Relaxed structures: Fm-3m ZrB12(100) on Pnma Sr2Si(001)

3 cells of ZrB12(100) on 2 of Sr2Si(001), with [011] along [010]; the film is strained by +3.2% and −2.0% in the plane and −0.1% along its normal. The learned potential PET-MAD placed the film on the substrate, for up to three pairs of terminations. DFT then relaxed up to 6 Å on each side of the interface, with the rest of the substrate held and the rest of the film rigid, and the same atoms of each slab alone.

The interface (108 B, 20 Si, 40 Sr and 9 Zr atoms), relaxed in r2SCAN+rVV10:
177
Lattice="5.1204 0 0 0 16.1815 0 0 0 48" pbc="T T F"
Sr 3.841 3.73 7.207
Sr 3.841 11.821 7.207
Sr 1.273 7.057 7.839
Sr 1.273 15.148 7.839
Si 1.279 2.076 7.988
Si 1.279 10.166 7.988
Sr 3.838 1.156 9.575
Si 3.834 6.065 9.628
Sr 3.838 9.247 9.575
Si 3.834 14.156 9.628
Sr 1.278 4.011 10.419
Sr 1.278 12.102 10.419
Sr 1.283 8.001 11.872
Sr 1.283 16.092 11.872
Si 3.84 2.051 12.58
Si 3.84 10.142 12.58
Sr 3.84 5.275 12.817
Sr 3.84 13.366 12.817
Sr 1.28 2.816 14.305
Sr 1.28 10.907 14.305
Si 1.28 6.04 14.542
Si 1.28 14.13 14.542
Sr 3.84 0.155 15.237
Sr 3.84 8.246 15.237
Sr 3.84 4.2 16.664
Sr 3.84 12.291 16.664
Si 1.28 1.994 17.36
Si 1.28 10.085 17.36
Sr 1.28 6.861 17.597
Sr 1.28 14.952 17.597
Sr 3.84 1.23 19.085
Sr 3.84 9.32 19.085
Si 3.84 6.096 19.322
Si 3.84 14.187 19.322
Sr 1.28 3.891 20.017
Sr 1.28 11.981 20.017
Sr 1.28 7.936 21.444
Sr 1.28 16.027 21.444
Si 3.84 2.051 22.14
Si 3.84 10.142 22.14
Sr 3.84 5.275 22.377
Sr 3.84 13.366 22.377
Sr 1.28 2.816 23.865
Sr 1.28 10.907 23.865
Si 1.28 6.04 24.102
Si 1.28 14.13 24.102
Sr 3.831 8.227 24.686
Sr 3.877 0.176 24.832
Sr 3.913 12.258 26.141
Sr 3.744 4.045 26.261
Si 1.355 10.044 26.74
Si 1.119 1.897 26.915
Sr 1.279 6.979 27.236
Sr 1.333 14.933 27.312
Sr 3.918 9.073 28.396
Sr 3.653 0.923 29.037
Si 3.926 13.804 29.2
Sr 1.024 4.172 29.329
Si 3.671 6.251 29.549
Sr 1.614 11.55 29.487
B 5.01 7.426 30.691
B 2.867 14.938 30.708
B 3.193 4.548 30.755
B 4.844 13.006 30.925
B 3.312 2.83 30.955
B 3.328 7.893 31.02
B 4.696 9.078 31.003
B 3.091 9.554 31.001
B 4.866 2.293 31.059
B 3.218 13.363 31.14
B 4.507 14.656 31.058
B 4.618 3.856 31.34
B 2.024 16.068 31.7
B 0.703 1.207 31.838
B 2.126 5.273 31.915
B 0.757 6.577 31.881
B 2.387 1.611 31.978
B 2.172 10.491 32.013
B 0.635 12.028 31.965
B 0.427 10.228 32.063
B 0.366 15.667 32.088
B 0.467 4.875 32.243
B 2.406 6.986 32.2
B 2.359 12.289 32.155
B 3.111 0.538 33.234
B 4.772 0.58 33.273
B 1.45 2.321 33.289
B 1.516 4.075 33.346
B 3.174 5.886 33.327
B 4.827 6.019 33.322
B 1.298 7.709 33.327
B 1.362 9.455 33.328
B 3.15 11.279 33.343
B 4.799 11.288 33.315
B 1.361 13.121 33.318
B 1.43 14.883 33.268
Zr 3.975 3.201 33.55
Zr 3.926 8.688 33.468
Zr 3.971 13.924 33.533
B 0.505 1.448 34.529
B 0.55 5.003 34.547
B 2.32 15.759 34.497
B 2.254 1.382 34.594
B 2.325 5.001 34.57
B 0.538 6.813 34.612
B 2.281 6.824 34.556
B 0.541 10.408 34.6
B 2.289 10.367 34.564
B 0.522 12.205 34.587
B 2.267 12.197 34.59
B 0.544 15.814 34.553
B 3.094 2.308 35.767
B 4.845 2.307 35.766
B 3.094 4.117 35.763
B 4.843 4.118 35.762
B 3.094 7.702 35.767
B 4.845 7.701 35.766
B 3.094 9.511 35.763
B 4.843 9.512 35.762
B 3.094 13.095 35.767
B 4.845 13.094 35.766
B 3.094 14.905 35.763
B 4.843 14.906 35.762
B 3.944 1.355 36.998
B 2.245 3.236 37.026
B 0.594 3.261 37.006
B 3.964 5.016 37.036
B 3.944 6.749 36.998
B 2.245 8.63 37.026
B 0.594 8.655 37.006
B 3.964 10.41 37.036
B 3.944 12.143 36.998
B 0.594 14.049 37.006
B 2.245 14.024 37.026
B 3.964 15.804 37.036
Zr 1.411 0.498 37.06
Zr 1.411 5.891 37.06
Zr 1.411 11.285 37.06
B 4.865 2.28 38.181
B 4.865 7.674 38.181
B 4.865 13.068 38.181
B 3.101 2.272 38.254
B 3.105 4.095 38.321
B 4.865 4.111 38.313
B 3.101 7.666 38.254
B 3.105 9.489 38.321
B 4.865 9.505 38.313
B 3.101 13.06 38.254
B 3.105 14.883 38.321
B 4.865 14.899 38.313
B 0.585 1.372 39.338
B 0.585 6.766 39.338
B 0.585 12.16 39.338
B 2.316 1.419 39.535
B 2.316 6.813 39.535
B 2.316 12.207 39.535
B 0.506 4.97 39.62
B 0.506 10.364 39.62
B 0.506 15.758 39.62
B 2.387 4.888 39.678
B 2.387 10.282 39.678
B 2.387 15.676 39.678
Zr 3.976 3.096 40.379
Zr 3.976 8.49 40.379
Zr 3.976 13.884 40.379
B 1.351 3.756 40.514
B 1.351 9.149 40.514
B 1.351 14.543 40.514
B 3.373 0.609 40.605
B 3.373 6.003 40.605
B 3.373 11.397 40.605
B 5.009 0.839 40.823
B 1.196 2.095 40.786
B 5.009 6.233 40.823
B 1.196 7.489 40.786
B 5.009 11.627 40.823
B 1.196 12.883 40.786

The strained slab of Fm-3m ZrB12(100) alone (108 B and 9 Zr atoms), relaxed in r2SCAN+rVV10:
117
Lattice="5.1204 0 0 0 16.1815 0 0 0 23.04" pbc="T T F"
B 4.945 2.22 6.667
B 3.369 2.653 6.668
B 4.596 3.796 6.665
B 3.018 4.23 6.679
B 4.945 7.614 6.666
B 3.37 8.047 6.668
B 4.596 9.189 6.664
B 3.018 9.623 6.68
B 4.945 13.008 6.667
B 3.369 13.441 6.667
B 4.595 14.583 6.664
B 3.018 15.017 6.68
B 0.757 1.186 7.48
B 2.086 5.265 7.488
B 0.757 6.58 7.48
B 2.086 10.659 7.489
B 0.757 11.974 7.479
B 2.086 16.053 7.488
B 2.435 1.581 7.665
B 0.404 4.876 7.656
B 2.435 6.975 7.665
B 0.404 10.27 7.655
B 2.435 12.368 7.665
B 0.404 15.664 7.656
B 3.156 0.521 8.887
B 4.812 0.552 8.885
B 1.394 2.346 8.879
B 1.418 4.103 8.88
B 3.156 5.915 8.887
B 4.812 5.946 8.885
B 1.394 7.74 8.879
B 1.418 9.496 8.88
B 3.156 11.31 8.888
B 4.812 11.339 8.885
B 1.395 13.134 8.879
B 1.419 14.89 8.88
Zr 3.968 3.24 9.178
Zr 3.969 8.635 9.178
Zr 3.968 14.028 9.178
B 0.524 1.455 10.14
B 2.314 4.997 10.126
B 0.524 6.849 10.14
B 2.315 10.391 10.126
B 0.524 12.243 10.14
B 2.314 15.785 10.126
B 2.273 1.422 10.175
B 0.561 5.041 10.176
B 2.273 6.816 10.175
B 0.561 10.435 10.176
B 2.273 12.21 10.175
B 0.561 15.829 10.176
B 3.103 4.133 11.349
B 4.852 4.134 11.347
B 3.103 9.527 11.349
B 4.852 9.528 11.347
B 3.103 14.921 11.349
B 4.852 14.922 11.347
B 3.102 2.324 11.353
B 4.853 2.323 11.352
B 3.102 7.718 11.353
B 4.853 7.717 11.352
B 3.102 13.112 11.353
B 4.853 13.111 11.352
Zr 1.419 0.514 12.646
B 3.952 1.371 12.584
B 0.603 3.277 12.592
B 2.253 3.252 12.611
B 3.972 5.032 12.622
Zr 1.419 5.908 12.646
B 3.952 6.765 12.584
B 2.253 8.646 12.611
B 0.603 8.671 12.592
B 3.972 10.426 12.622
Zr 1.419 11.301 12.646
B 3.952 12.159 12.584
B 2.253 14.04 12.611
B 0.603 14.065 12.592
B 3.972 15.82 12.622
B 3.109 2.289 13.84
B 4.873 2.296 13.767
B 3.109 7.683 13.84
B 4.873 7.69 13.767
B 3.109 13.076 13.84
B 4.873 13.084 13.767
B 3.113 4.111 13.907
B 4.874 4.127 13.898
B 3.113 9.505 13.907
B 4.874 9.521 13.898
B 3.113 14.899 13.907
B 4.874 14.915 13.898
B 0.593 1.388 14.924
B 0.593 6.782 14.924
B 0.593 12.176 14.924
B 2.324 1.435 15.12
B 2.324 6.829 15.12
B 2.324 12.223 15.12
B 0.514 4.986 15.205
B 0.514 10.38 15.205
B 0.514 15.774 15.205
B 2.396 4.905 15.263
B 2.396 10.298 15.263
B 2.396 15.692 15.263
Zr 3.985 3.112 15.965
Zr 3.985 8.506 15.965
Zr 3.985 13.9 15.965
B 1.359 3.772 16.099
B 1.359 9.166 16.099
B 1.359 14.559 16.099
B 3.381 0.625 16.19
B 3.381 6.019 16.19
B 3.381 11.413 16.19
B 5.017 0.856 16.409
B 1.204 2.111 16.372
B 5.017 6.249 16.409
B 1.204 7.505 16.372
B 5.017 11.643 16.409
B 1.204 12.899 16.372

The interface (108 B, 20 Si, 40 Sr and 9 Zr atoms), relaxed in r2SCAN+rVV10:
177
Lattice="5.1204 0 0 0 16.1815 0 0 0 48" pbc="T T F"
Sr 3.841 3.73 7.02
Sr 3.841 11.821 7.02
Sr 1.273 7.057 7.652
Sr 1.273 15.148 7.652
Si 1.279 2.076 7.801
Si 1.279 10.166 7.801
Sr 3.838 1.156 9.388
Si 3.834 6.065 9.441
Sr 3.838 9.247 9.388
Si 3.834 14.156 9.441
Sr 1.278 4.011 10.232
Sr 1.278 12.102 10.232
Sr 1.283 8.001 11.685
Sr 1.283 16.092 11.685
Si 3.84 2.051 12.393
Si 3.84 10.142 12.393
Sr 3.84 5.275 12.63
Sr 3.84 13.366 12.63
Sr 1.28 2.816 14.118
Sr 1.28 10.907 14.118
Si 1.28 6.04 14.355
Si 1.28 14.13 14.355
Sr 3.84 0.155 15.05
Sr 3.84 8.246 15.05
Sr 3.84 4.2 16.477
Sr 3.84 12.291 16.477
Si 1.28 1.994 17.173
Si 1.28 10.085 17.173
Sr 1.28 6.861 17.41
Sr 1.28 14.952 17.41
Sr 3.84 1.23 18.898
Sr 3.84 9.32 18.898
Si 3.84 6.096 19.135
Si 3.84 14.187 19.135
Sr 1.28 3.891 19.83
Sr 1.28 11.981 19.83
Sr 1.28 7.936 21.258
Sr 1.28 16.027 21.258
Si 3.84 2.051 21.953
Si 3.84 10.142 21.953
Sr 3.84 5.275 22.19
Sr 3.84 13.366 22.19
Sr 1.28 2.816 23.678
Sr 1.28 10.907 23.678
Si 1.28 6.04 23.915
Si 1.28 14.13 23.915
Sr 3.835 0.173 24.618
Sr 3.844 8.216 24.651
Sr 3.826 12.295 25.8
Sr 3.852 4.098 26.032
Si 1.265 10.043 26.624
Si 1.296 1.89 26.683
Sr 1.271 14.883 26.985
Sr 1.28 7.159 27.614
Sr 3.832 9.891 28.488
Si 3.808 13.742 28.51
Sr 3.877 0.811 28.673
Sr 1.309 3.952 29.082
Si 3.846 6.074 29.256
Sr 1.267 12.088 29.252
B 3.019 5.679 31.15
B 4.657 5.698 31.16
B 1.25 9.491 31.192
B 4.728 10.633 31.229
B 2.957 10.661 31.233
B 5.042 0.241 31.306
B 1.153 1.859 31.294
B 1.139 14.877 31.303
Zr 3.841 13.909 31.432
B 1.268 7.733 31.492
B 3.322 0.274 31.59
Zr 3.824 8.259 31.63
Zr 3.862 2.912 31.679
B 1.209 3.471 31.713
B 1.207 13.228 31.661
B 0.289 11.954 32.29
B 2.239 11.986 32.256
B 2.198 4.694 32.358
B 0.357 4.754 32.418
B 0.372 6.608 32.419
B 2.162 6.586 32.417
B 2.284 15.493 32.52
B 2.266 1.182 32.562
B 0.409 10.145 32.638
B 2.136 10.14 32.621
B 0.474 1.149 32.696
B 0.501 15.55 32.726
B 2.966 12.79 33.628
B 2.957 3.901 33.73
B 4.716 3.903 33.738
B 2.948 7.388 33.733
B 4.707 7.402 33.738
B 4.699 12.803 33.653
B 2.991 2.063 33.791
B 4.745 2.057 33.83
B 2.949 9.229 33.802
B 4.709 9.229 33.803
B 3.012 14.594 33.757
B 4.778 14.629 33.85
Zr 1.31 0.355 35.006
B 3.826 1.103 35.035
B 0.467 3.003 35.026
B 2.111 2.991 35.012
B 3.831 4.768 35.018
B 3.834 6.502 35.012
B 0.45 8.28 35.022
B 2.097 8.275 35.021
B 3.831 10.162 35.038
B 3.819 11.912 34.968
B 0.471 13.588 34.994
B 2.128 13.609 34.973
B 3.814 15.534 35.034
Zr 1.28 5.625 35.144
Zr 1.273 10.935 35.147
B 2.964 2.012 36.279
B 4.713 2.012 36.281
B 2.965 3.828 36.283
B 4.714 3.829 36.284
B 2.964 7.406 36.279
B 4.713 7.406 36.281
B 2.965 9.222 36.283
B 4.714 9.222 36.284
B 2.964 12.8 36.279
B 4.713 12.8 36.281
B 2.965 14.616 36.283
B 4.714 14.616 36.284
B 0.418 1.118 37.479
B 2.166 1.143 37.493
B 0.395 4.702 37.492
B 2.144 4.723 37.485
B 0.418 6.511 37.479
B 2.166 6.536 37.493
B 0.395 10.095 37.492
B 2.144 10.117 37.485
B 0.418 11.905 37.479
B 2.166 11.93 37.493
B 0.395 15.489 37.492
B 2.144 15.51 37.485
Zr 3.84 2.918 38.504
Zr 3.84 8.311 38.504
Zr 3.84 13.705 38.504
B 4.675 0.193 38.756
B 3.011 0.259 38.755
B 1.3 2.044 38.756
B 1.25 3.798 38.758
B 4.675 5.587 38.756
B 3.011 5.652 38.755
B 1.3 7.438 38.756
B 1.25 9.192 38.758
B 3.011 11.046 38.755
B 4.675 10.981 38.756
B 1.3 12.832 38.756
B 1.25 14.586 38.758
B 0.263 1.277 39.965
B 2.3 4.566 39.957
B 0.263 6.671 39.965
B 2.3 9.96 39.957
B 0.263 12.065 39.965
B 2.3 15.354 39.957
B 1.939 0.88 40.174
B 0.626 4.968 40.175
B 1.939 6.274 40.174
B 0.626 10.361 40.175
B 1.939 11.667 40.174
B 0.626 15.755 40.175
B 4.454 2.355 40.939
B 3.226 3.493 40.928
B 4.454 7.749 40.939
B 3.226 8.887 40.928
B 4.454 13.143 40.939
B 3.226 14.28 40.928
B 2.876 1.897 41.001
B 4.813 3.948 41
B 2.876 7.291 41.001
B 4.813 9.342 41
B 2.876 12.685 41.001
B 4.813 14.736 41

The strained slab of Fm-3m ZrB12(100) alone (108 B and 9 Zr atoms), relaxed in r2SCAN+rVV10:
117
Lattice="5.1204 0 0 0 16.1815 0 0 0 23.04" pbc="T T F"
B 2.757 0.522 6.624
B 2.758 5.914 6.625
B 2.757 11.309 6.624
B 1.446 1.79 6.665
B 1.445 7.183 6.665
B 1.445 12.577 6.665
B 4.402 0.31 6.854
B 1.29 3.491 6.908
B 4.402 5.703 6.855
B 1.29 8.884 6.909
B 4.402 11.097 6.854
B 1.29 14.278 6.908
Zr 3.782 2.795 7.043
Zr 3.782 8.187 7.043
Zr 3.782 13.58 7.042
B 0.266 4.58 7.764
B 2.145 4.653 7.812
B 0.266 9.973 7.762
B 2.146 10.046 7.811
B 0.265 15.367 7.762
B 2.146 15.44 7.811
B 0.336 1.107 7.905
B 0.336 6.5 7.906
B 0.336 11.894 7.906
B 2.05 1.029 8.113
B 2.051 6.423 8.113
B 2.051 11.817 8.113
B 2.924 3.809 9.125
B 4.684 3.811 9.121
B 2.924 9.203 9.124
B 4.684 9.205 9.12
B 2.924 14.596 9.123
B 4.684 14.598 9.119
B 2.912 1.977 9.227
B 4.677 1.986 9.172
B 2.912 7.371 9.227
B 4.677 7.38 9.172
B 2.912 12.765 9.227
B 4.677 12.774 9.172
B 3.841 1.069 10.441
B 0.416 2.948 10.412
B 2.067 2.964 10.43
B 3.829 4.715 10.402
B 3.84 6.463 10.441
B 0.416 8.343 10.411
B 2.067 8.359 10.429
B 3.829 10.109 10.402
B 3.841 11.857 10.441
B 0.416 13.737 10.411
B 2.067 13.752 10.429
B 3.829 15.503 10.402
Zr 1.244 0.194 10.541
Zr 1.244 5.585 10.539
Zr 1.244 10.98 10.54
B 2.94 2.01 11.691
B 4.689 2.01 11.693
B 2.94 3.825 11.695
B 4.69 3.826 11.696
B 2.94 7.404 11.691
B 4.689 7.404 11.693
B 2.94 9.219 11.695
B 4.69 9.22 11.696
B 2.94 12.797 11.691
B 4.689 12.797 11.693
B 2.94 14.613 11.695
B 4.69 14.614 11.696
B 0.394 1.115 12.891
B 2.142 1.14 12.905
B 0.371 4.699 12.904
B 2.12 4.72 12.897
B 0.394 6.509 12.891
B 2.142 6.534 12.905
B 0.371 10.093 12.904
B 2.12 10.114 12.897
B 0.394 11.903 12.891
B 2.142 11.928 12.905
B 0.371 15.487 12.904
B 2.12 15.508 12.897
Zr 3.816 2.915 13.917
Zr 3.816 8.309 13.917
Zr 3.816 13.703 13.917
B 4.651 0.19 14.168
B 2.987 0.256 14.168
B 1.276 2.042 14.168
B 1.226 3.795 14.17
B 2.987 5.65 14.168
B 4.651 5.584 14.168
B 1.276 7.436 14.168
B 1.226 9.189 14.17
B 2.987 11.044 14.168
B 4.651 10.978 14.168
B 1.276 12.829 14.168
B 1.226 14.583 14.17
B 0.239 1.275 15.377
B 2.276 4.563 15.369
B 0.239 6.668 15.377
B 2.276 9.957 15.369
B 0.239 12.062 15.377
B 2.276 15.351 15.369
B 1.915 0.877 15.586
B 0.602 4.965 15.588
B 1.915 6.271 15.586
B 0.602 10.359 15.588
B 1.915 11.665 15.586
B 0.602 15.753 15.588
B 3.202 3.49 16.341
B 3.202 8.884 16.341
B 3.202 14.278 16.341
B 2.852 1.894 16.413
B 4.43 2.353 16.351
B 4.789 3.946 16.412
B 2.852 7.288 16.413
B 4.43 7.747 16.351
B 4.789 9.339 16.412
B 2.852 12.682 16.413
B 4.43 13.14 16.351
B 4.789 14.733 16.412
